Relaxed surfaces of Ba4Dy2NiCu6O15 (Cmmm)

Miller indices refer to the conventional cell with roughly a = 3.9 Å, b = 50.2 Å, c = 3.8 Å. A slab's termination, or an adsorbate's site, needn't be the most stable one. Unless it was free, the lattice is the bulk crystal's, which may come from another functional.

A (010) slab (8 Ba, 12 Cu, 4 Dy, 2 Ni and 30 O atoms), relaxed in r2SCAN with the first 32 atoms held:
56
Lattice="5.4513 0 0 -0.0282 5.4512 0 0 0 38.8639" pbc="T T F"
Ba 1.356 1.363 12.176
Ba 4.067 4.088 12.176
Cu 4.081 1.363 14.234
Cu 1.342 4.088 14.234
O 0 0 14.423
O 2.726 0 14.4
O -0.014 2.726 14.4
O 2.712 2.726 14.423
Dy 1.356 1.363 15.837
Dy 4.067 4.088 15.837
O 0 0 17.261
O 2.726 0 17.252
O -0.014 2.726 17.252
O 2.712 2.726 17.261
Cu 4.081 1.363 17.472
Cu 1.342 4.088 17.472
Ba 1.356 1.363 19.489
Ba 4.067 4.088 19.489
O 4.081 1.363 19.782
O 1.342 4.088 19.782
Cu 4.081 1.363 21.6
Cu 1.342 4.088 21.6
O 0 0 21.731
O 2.712 2.726 21.731
O 4.081 1.363 23.468
O 1.342 4.088 23.468
Cu 0 0 23.599
Cu 2.712 2.726 23.599
O 0 0 25.416
O 2.712 2.726 25.416
Ba 2.726 0 25.71
Ba -0.014 2.726 25.71
Ba 1.356 1.363 8.117
O 4.081 1.363 8.123
O 1.342 4.089 8.123
Ba 4.067 4.089 8.117
O 0 0 9.934
O 2.712 2.726 9.934
Ni 4.081 1.363 9.993
Ni 1.342 4.088 9.993
O 4.081 1.363 11.78
O 1.342 4.088 11.78
Cu 0 0 27.677
Cu 2.712 2.726 27.677
O 1.356 1.363 27.882
O 4.081 1.363 27.894
O 1.342 4.088 27.894
O 4.067 4.088 27.882
Dy 2.726 0 29.434
Dy -0.014 2.726 29.434
O 1.356 1.363 30.689
O 4.081 1.363 30.704
O 1.342 4.088 30.704
O 4.067 4.088 30.689
Cu 0 0 30.999
Cu 2.712 2.726 30.999
